Relaxed surfaces of Rh2InPb3 (Fmm2)

Miller indices refer to the conventional cell with roughly a = 9.4 Å, b = 5.8 Å, c = 9.3 Å. A slab's termination, or an adsorbate's site, needn't be the most stable one. Unless it was free, the lattice is the bulk crystal's, which may come from another functional.

A (001) slab (2 In, 6 Pb and 4 Rh atoms), relaxed in RPBE with the first 6 atoms held:
12
Lattice="5.6422 0 0 -2.522 5.0472 0 0 0 22.5028" pbc="T T F"
Pb 0 0 5.923
Rh 2.821 0 6.99
Rh -1.261 2.524 6.99
In 1.56 2.524 7.105
Pb 4.288 0.837 9.224
Pb -1.168 4.21 9.224
Pb 1.56 2.524 10.845
Rh 2.821 0 11.614
Rh -1.261 2.524 11.614
In 0 0 12.343
Pb 2.941 1.67 14.003
Pb 0.179 3.377 14.003

A (001) slab with CO added as an adsorbate (1 C, 2 In, 1 O, 6 Pb and 4 Rh atoms), relaxed in RPBE with the first 6 atoms held:
14
Lattice="5.6422 0 0 -2.522 5.0472 0 0 0 22.5028" pbc="T T F"
Pb 2.93 1.677 5.986
Pb 0.19 3.37 5.986
In 0 0 7.67
Rh 2.821 0 8.329
Rh -1.261 2.524 8.329
Pb 1.56 2.524 9.224
Pb -1.181 4.217 10.748
Pb 4.302 0.828 10.751
In 1.576 2.512 12.745
Rh -1.302 2.644 13.177
Rh 0.174 5.027 13.177
Pb 5.273 0.228 14.296
C -0.403 3.737 14.606
O -0.209 3.615 15.78

A (001) slab with CO added as an adsorbate (1 C, 2 In, 1 O, 6 Pb and 4 Rh atoms), relaxed in RPBE with the first 6 atoms held:
14
Lattice="5.6422 0 0 -2.522 5.0472 0 0 0 22.5028" pbc="T T F"
Pb 2.93 1.677 5.986
Pb 0.19 3.37 5.986
In 0 0 7.67
Rh 2.821 0 8.329
Rh -1.261 2.524 8.329
Pb 1.56 2.524 9.224
Pb 4.291 0.856 10.744
Pb -1.169 4.189 10.744
In 1.567 2.517 12.781
Rh 0.3 5.044 12.935
Rh -1.251 2.527 13.359
Pb 3.107 5.047 14.027
C -1.226 2.546 15.215
O -1.21 2.557 16.383

A (001) slab (2 In, 6 Pb and 4 Rh atoms), relaxed in RPBE with the first 6 atoms held:
12
Lattice="5.6422 0 0 -2.522 5.0472 0 0 0 22.5028" pbc="T T F"
Pb 2.93 1.677 5.986
Pb 0.19 3.37 5.986
In 0 0 7.67
Rh 2.821 0 8.329
Rh -1.261 2.524 8.329
Pb 1.56 2.524 9.224
Pb 4.294 0.833 10.747
Pb -1.173 4.213 10.747
In 1.555 2.526 12.862
Rh 2.815 0.004 12.989
Rh 4.375 2.527 12.989
Pb 5.631 0.007 14.065
